Relaxed structures from a DFT study of CH3CHCHC adsorbed on Si-terminated tetragonal WSi2(112)

They can include metastable forms and reference structures, such as a clean host or a free molecule. Learned potentials proposed many of the starting structures, and made any amorphous part.

A slab (C4H5Si60W24), relaxed in rev-vdW-DF2 with the first 48 atoms held:
93
Lattice="12.8777 0 0 -3.2607 9.6582 0 0 0 25" pbc="T T F"
Si 3.079 3.092 6
Si 9.518 3.092 6
Si -0.154 6.311 6
Si 6.285 6.311 6
Si 3.051 9.531 6
Si 9.49 9.531 6
Si 5.51 2.3 6.67
Si 11.949 2.3 6.67
Si 2.276 5.519 6.67
Si 8.715 5.519 6.67
Si -0.957 8.739 6.67
Si 5.482 8.739 6.67
W 1.479 1.485 7.322
W 7.918 1.485 7.322
W 4.685 4.705 7.322
W 11.124 4.705 7.322
W 1.451 7.924 7.322
W 7.89 7.924 7.322
Si 3.887 0.671 7.973
Si 10.326 0.671 7.973
Si 0.654 3.89 7.973
Si 7.093 3.89 7.973
Si 3.86 7.109 7.973
Si 10.299 7.109 7.973
Si 3.085 3.098 8.643
Si 9.524 3.098 8.643
Si -0.148 6.317 8.643
Si 6.29 6.317 8.643
Si 3.057 9.537 8.643
Si 9.496 9.537 8.643
W 5.493 2.283 9.294
W 11.932 2.283 9.294
W 2.26 5.503 9.294
W 8.699 5.503 9.294
W -0.973 8.722 9.294
W 5.465 8.722 9.294
Si 1.462 1.468 9.946
Si 7.901 1.468 9.946
Si 4.668 4.688 9.946
Si 11.107 4.688 9.946
Si 1.435 7.907 9.946
Si 7.874 7.907 9.946
Si 3.893 0.676 10.616
Si 10.332 0.676 10.616
Si 0.66 3.896 10.616
Si 7.099 3.896 10.616
Si 3.866 7.115 10.616
Si 10.304 7.115 10.616
W 3.084 3.091 11.277
W 9.519 3.092 11.266
W -0.153 6.309 11.319
W 6.28 6.312 11.272
W 3.047 9.53 11.278
W 9.484 9.531 11.285
Si 5.497 2.295 11.881
Si 11.961 2.288 11.868
Si 2.258 5.523 11.92
Si 8.715 5.508 11.886
Si -0.962 8.74 11.89
Si 5.482 8.74 11.873
Si 4.696 4.699 12.646
Si 7.882 1.456 12.726
Si 7.853 7.914 12.749
Si 1.435 1.482 12.783
Si 11.091 4.684 12.765
Si 1.423 7.912 12.785
W 3.913 0.718 13.183
W 10.351 0.703 13.194
W 0.71 3.887 13.182
W 7.103 3.931 13.184
W 10.315 7.136 13.19
W 3.89 7.151 13.179
Si 9.398 3.087 13.848
Si 3.078 3.094 13.882
Si 6.215 6.307 13.886
Si 3.028 9.515 13.892
Si 9.439 9.556 13.91
Si -0.272 6.41 13.979
Si 5.62 2.278 14.399
Si 11.67 2.647 14.435
Si 8.57 5.777 14.396
Si 5.474 8.864 14.367
Si -1.092 8.988 14.401
Si 2.577 5.438 14.463
C 0.772 5.263 15.014
C 0.482 4.013 15.631
C -0.838 3.437 16.129
H 1.344 3.483 16.063
H 11.295 4.234 16.291
H 0.035 1.742 17.181
C -0.691 2.552 17.36
H 11.227 2.084 17.623
H -0.342 3.133 18.229

A slab (C4H5Si60W24), relaxed in rev-vdW-DF2 with the first 48 atoms held:
93
Lattice="12.8777 0 0 -3.2607 9.6582 0 0 0 25" pbc="T T F"
Si 3.079 3.092 6
Si 9.518 3.092 6
Si -0.154 6.311 6
Si 6.285 6.311 6
Si 3.051 9.531 6
Si 9.49 9.531 6
Si 5.51 2.3 6.67
Si 11.949 2.3 6.67
Si 2.276 5.519 6.67
Si 8.715 5.519 6.67
Si -0.957 8.739 6.67
Si 5.482 8.739 6.67
W 1.479 1.485 7.322
W 7.918 1.485 7.322
W 4.685 4.705 7.322
W 11.124 4.705 7.322
W 1.451 7.924 7.322
W 7.89 7.924 7.322
Si 3.887 0.671 7.973
Si 10.326 0.671 7.973
Si 0.654 3.89 7.973
Si 7.093 3.89 7.973
Si 3.86 7.109 7.973
Si 10.299 7.109 7.973
Si 3.085 3.098 8.643
Si 9.524 3.098 8.643
Si -0.148 6.317 8.643
Si 6.29 6.317 8.643
Si 3.057 9.537 8.643
Si 9.496 9.537 8.643
W 5.493 2.283 9.294
W 11.932 2.283 9.294
W 2.26 5.503 9.294
W 8.699 5.503 9.294
W -0.973 8.722 9.294
W 5.465 8.722 9.294
Si 1.462 1.468 9.946
Si 7.901 1.468 9.946
Si 4.668 4.688 9.946
Si 11.107 4.688 9.946
Si 1.435 7.907 9.946
Si 7.874 7.907 9.946
Si 3.893 0.676 10.616
Si 10.332 0.676 10.616
Si 0.66 3.896 10.616
Si 7.099 3.896 10.616
Si 3.866 7.115 10.616
Si 10.304 7.115 10.616
W 3.079 3.095 11.261
W 9.518 3.091 11.283
W -0.156 6.311 11.29
W 6.277 6.305 11.269
W 3.051 9.521 11.264
W 9.5 9.542 11.312
Si 5.51 2.297 11.875
Si 11.945 2.289 11.905
Si 2.278 5.52 11.873
Si 8.699 5.509 11.874
Si -0.963 8.733 11.896
Si 5.463 8.739 11.879
Si 1.515 1.495 12.636
Si 11.111 4.68 12.734
Si 7.845 7.856 12.703
Si 7.893 1.448 12.791
Si 4.66 4.664 12.762
Si 1.438 7.902 12.767
W 3.915 0.689 13.157
W 10.363 0.693 13.18
W 0.674 3.933 13.181
W 7.116 3.918 13.185
W 3.882 7.136 13.185
W 10.316 7.136 13.168
Si 3.052 3.021 13.888
Si 9.522 3.035 13.9
Si 6.283 6.248 13.899
Si -0.171 6.287 13.908
Si 9.354 9.34 13.94
Si 3.046 9.491 13.883
Si 5.606 2.264 14.365
Si 2.428 5.447 14.354
Si 8.966 5.403 14.361
Si 5.726 8.615 14.37
Si -0.711 2.257 14.474
Si -0.762 8.638 14.492
C 0.26 0.902 15.31
C 1.121 0.599 16.305
C -1.257 9.028 16.331
H -1.846 8.153 16.668
H 3.856 0.384 16.884
H 1.235 1.288 17.157
C -0.039 9.215 17.241
H 0.58 8.307 17.274
H -0.353 9.45 18.272

A slab (C4H5Si60W24), relaxed in rev-vdW-DF2 with the first 48 atoms held:
93
Lattice="12.8777 0 0 -3.2607 9.6582 0 0 0 25" pbc="T T F"
Si 3.079 3.092 6
Si 9.518 3.092 6
Si -0.154 6.311 6
Si 6.285 6.311 6
Si 3.051 9.531 6
Si 9.49 9.531 6
Si 5.51 2.3 6.67
Si 11.949 2.3 6.67
Si 2.276 5.519 6.67
Si 8.715 5.519 6.67
Si -0.957 8.739 6.67
Si 5.482 8.739 6.67
W 1.479 1.485 7.322
W 7.918 1.485 7.322
W 4.685 4.705 7.322
W 11.124 4.705 7.322
W 1.451 7.924 7.322
W 7.89 7.924 7.322
Si 3.887 0.671 7.973
Si 10.326 0.671 7.973
Si 0.654 3.89 7.973
Si 7.093 3.89 7.973
Si 3.86 7.109 7.973
Si 10.299 7.109 7.973
Si 3.085 3.098 8.643
Si 9.524 3.098 8.643
Si -0.148 6.317 8.643
Si 6.29 6.317 8.643
Si 3.057 9.537 8.643
Si 9.496 9.537 8.643
W 5.493 2.283 9.294
W 11.932 2.283 9.294
W 2.26 5.503 9.294
W 8.699 5.503 9.294
W -0.973 8.722 9.294
W 5.465 8.722 9.294
Si 1.462 1.468 9.946
Si 7.901 1.468 9.946
Si 4.668 4.688 9.946
Si 11.107 4.688 9.946
Si 1.435 7.907 9.946
Si 7.874 7.907 9.946
Si 3.893 0.676 10.616
Si 10.332 0.676 10.616
Si 0.66 3.896 10.616
Si 7.099 3.896 10.616
Si 3.866 7.115 10.616
Si 10.304 7.115 10.616
W 3.081 3.089 11.319
W 9.511 3.093 11.273
W -0.161 6.31 11.283
W 6.279 6.312 11.278
W 3.057 9.528 11.276
W 9.493 9.532 11.273
Si 5.489 2.303 11.921
Si 11.95 2.287 11.882
Si 2.272 5.521 11.89
Si 8.713 5.522 11.873
Si -0.943 8.727 11.872
Si 5.47 8.734 11.881
Si 7.928 1.479 12.643
Si 11.083 4.7 12.739
Si 7.855 7.898 12.723
Si 1.445 1.466 12.767
Si 4.654 4.693 12.783
Si 1.406 7.919 12.786
W 3.945 0.665 13.183
W 10.336 0.713 13.185
W 0.671 3.921 13.189
W 7.121 3.934 13.178
W 10.323 7.142 13.193
W 3.885 7.156 13.183
Si 9.432 3.088 13.889
Si -0.211 6.336 13.908
Si 6.26 6.298 13.891
Si 3.054 9.535 13.879
Si 9.368 9.526 13.862
Si 2.955 3.176 13.981
Si 11.775 2.599 14.378
Si 8.697 5.658 14.366
Si 2.134 5.778 14.4
Si 5.594 8.719 14.399
Si -1.24 9.09 14.441
Si 5.805 2.224 14.463
C 3.999 2.029 15.018
C 3.762 0.763 15.632
H 4.656 0.285 16.055
C 2.471 0.13 16.154
H 1.196 1.903 16.171
C 1.484 1.073 16.832
H -0.509 8.972 16.839
H 0.566 0.537 17.12
H 1.928 1.509 17.743

A slab (C4H5Si60W24), relaxed in rev-vdW-DF2 with the first 48 atoms held:
93
Lattice="12.8777 0 0 -3.2607 9.6582 0 0 0 25" pbc="T T F"
Si 3.079 3.092 6
Si 9.518 3.092 6
Si -0.154 6.311 6
Si 6.285 6.311 6
Si 3.051 9.531 6
Si 9.49 9.531 6
Si 5.51 2.3 6.67
Si 11.949 2.3 6.67
Si 2.276 5.519 6.67
Si 8.715 5.519 6.67
Si -0.957 8.739 6.67
Si 5.482 8.739 6.67
W 1.479 1.485 7.322
W 7.918 1.485 7.322
W 4.685 4.705 7.322
W 11.124 4.705 7.322
W 1.451 7.924 7.322
W 7.89 7.924 7.322
Si 3.887 0.671 7.973
Si 10.326 0.671 7.973
Si 0.654 3.89 7.973
Si 7.093 3.89 7.973
Si 3.86 7.109 7.973
Si 10.299 7.109 7.973
Si 3.085 3.098 8.643
Si 9.524 3.098 8.643
Si -0.148 6.317 8.643
Si 6.29 6.317 8.643
Si 3.057 9.537 8.643
Si 9.496 9.537 8.643
W 5.493 2.283 9.294
W 11.932 2.283 9.294
W 2.26 5.503 9.294
W 8.699 5.503 9.294
W -0.973 8.722 9.294
W 5.465 8.722 9.294
Si 1.462 1.468 9.946
Si 7.901 1.468 9.946
Si 4.668 4.688 9.946
Si 11.107 4.688 9.946
Si 1.435 7.907 9.946
Si 7.874 7.907 9.946
Si 3.893 0.676 10.616
Si 10.332 0.676 10.616
Si 0.66 3.896 10.616
Si 7.099 3.896 10.616
Si 3.866 7.115 10.616
Si 10.304 7.115 10.616
W 3.088 3.094 11.271
W 9.514 3.086 11.271
W -0.152 6.311 11.304
W 6.283 6.308 11.267
W 3.048 9.525 11.279
W 9.491 9.54 11.292
Si 5.515 2.294 11.88
Si 11.918 2.307 11.885
Si 2.273 5.514 11.932
Si 8.708 5.515 11.882
Si -0.956 8.737 11.888
Si 5.473 8.738 11.884
Si 1.469 1.486 12.718
Si 4.707 4.695 12.661
Si 11.101 4.674 12.703
Si 7.909 1.453 12.772
Si 1.453 7.921 12.769
Si 7.856 7.877 12.752
W 3.906 0.734 13.173
W 10.362 0.694 13.2
W 0.671 3.896 13.158
W 7.12 3.918 13.179
W 3.881 7.122 13.198
W 10.329 7.136 13.187
Si 9.54 3.035 13.89
Si 3.085 3.075 13.879
Si 6.278 6.253 13.893
Si -0.189 6.491 13.921
Si 9.484 9.434 13.88
Si 3.06 9.492 13.903
Si 5.66 2.241 14.388
Si 8.927 5.394 14.391
Si 5.674 8.645 14.37
Si -0.891 8.833 14.414
Si -0.56 2.038 14.483
Si 2.536 5.343 14.533
C 0.71 5.228 15.004
C -0.193 4.202 15.424
H -1.245 4.521 15.408
H 2.009 2.328 16.092
C -0.116 2.872 16.174
C 1.193 2.455 16.823
H -0.94 2.832 16.905
H 1.072 1.496 17.347
H 1.522 3.21 17.556

A slab (C4H5Si60W24), relaxed in rev-vdW-DF2 with the first 48 atoms held:
93
Lattice="12.8777 0 0 -3.2607 9.6582 0 0 0 25" pbc="T T F"
Si 3.079 3.092 6
Si 9.518 3.092 6
Si -0.154 6.311 6
Si 6.285 6.311 6
Si 3.051 9.531 6
Si 9.49 9.531 6
Si 5.51 2.3 6.67
Si 11.949 2.3 6.67
Si 2.276 5.519 6.67
Si 8.715 5.519 6.67
Si -0.957 8.739 6.67
Si 5.482 8.739 6.67
W 1.479 1.485 7.322
W 7.918 1.485 7.322
W 4.685 4.705 7.322
W 11.124 4.705 7.322
W 1.451 7.924 7.322
W 7.89 7.924 7.322
Si 3.887 0.671 7.973
Si 10.326 0.671 7.973
Si 0.654 3.89 7.973
Si 7.093 3.89 7.973
Si 3.86 7.109 7.973
Si 10.299 7.109 7.973
Si 3.085 3.098 8.643
Si 9.524 3.098 8.643
Si -0.148 6.317 8.643
Si 6.29 6.317 8.643
Si 3.057 9.537 8.643
Si 9.496 9.537 8.643
W 5.493 2.283 9.294
W 11.932 2.283 9.294
W 2.26 5.503 9.294
W 8.699 5.503 9.294
W -0.973 8.722 9.294
W 5.465 8.722 9.294
Si 1.462 1.468 9.946
Si 7.901 1.468 9.946
Si 4.668 4.688 9.946
Si 11.107 4.688 9.946
Si 1.435 7.907 9.946
Si 7.874 7.907 9.946
Si 3.893 0.676 10.616
Si 10.332 0.676 10.616
Si 0.66 3.896 10.616
Si 7.099 3.896 10.616
Si 3.866 7.115 10.616
Si 10.304 7.115 10.616
W 3.076 3.095 11.275
W 9.522 3.087 11.286
W -0.161 6.306 11.266
W 6.298 6.315 11.325
W 3.044 9.53 11.266
W 9.484 9.528 11.277
Si 5.503 2.291 11.87
Si 11.947 2.287 11.883
Si 2.271 5.511 11.884
Si 8.708 5.509 11.934
Si -0.964 8.741 11.88
Si 5.471 8.744 11.889
Si 7.884 1.489 12.719
Si 11.134 4.686 12.663
Si 7.901 7.943 12.712
Si 1.456 1.464 12.766
Si 4.641 4.688 12.76
Si 1.401 7.902 12.753
W 3.914 0.693 13.177
W 10.346 0.71 13.185
W 0.679 3.923 13.187
W 7.123 3.903 13.19
W 10.335 7.135 13.176
W 3.862 7.155 13.175
Si 3.04 3.107 13.896
Si 9.5 3.088 13.919
Si -0.21 6.296 13.885
Si 6.146 6.421 13.896
Si 3.005 9.548 13.871
Si 9.475 9.517 13.893
Si 11.99 2.347 14.391
Si 5.432 2.42 14.366
Si 2.172 5.73 14.404
Si -0.95 8.816 14.393
Si 5.327 9.001 14.407
Si 8.961 5.439 14.471
C 7.156 5.34 14.992
C 6.734 4.941 16.34
H 4.972 6.088 16.511
H 7.391 4.216 16.843
C 5.637 5.363 16.997
H 4.234 4.426 18.334
C 5.233 4.894 18.356
H 5.946 4.16 18.758
H 5.165 5.733 19.068
